Relaxed crystal structures

AgAsS2 (C2/c), relaxed in r2SCAN:
{"group": "C2/c", "cell": {"a": 15.256, "b": 7.884, "c": 17.439, "beta": 100.86}, "sites": [["Ag", "4e", 0, 0.1216, 0.25], ["Ag", "4e", 0, 0.6378, 0.25], ["Ag", "8f", 0.0671, 0.1166, 0.5793], ["Ag", "8f", 0.1427, 0.3855, 0.4119], ["As", "8f", 0.0932, 0.3832, 0.0876], ["As", "8f", 0.1721, 0.1142, 0.9201], ["As", "8f", 0.2469, 0.1405, 0.2311], ["S", "8f", 0.0017, 0.4078, 0.8967], ["S", "8f", 0.0687, 0.0917, 0.4126], ["S", "8f", 0.1262, 0.3267, 0.2207], ["S", "8f", 0.143, 0.1593, 0.7871], ["S", "8f", 0.2072, 0.4352, 0.5733], ["S", "8f", 0.2172, 0.032, 0.1111]]}
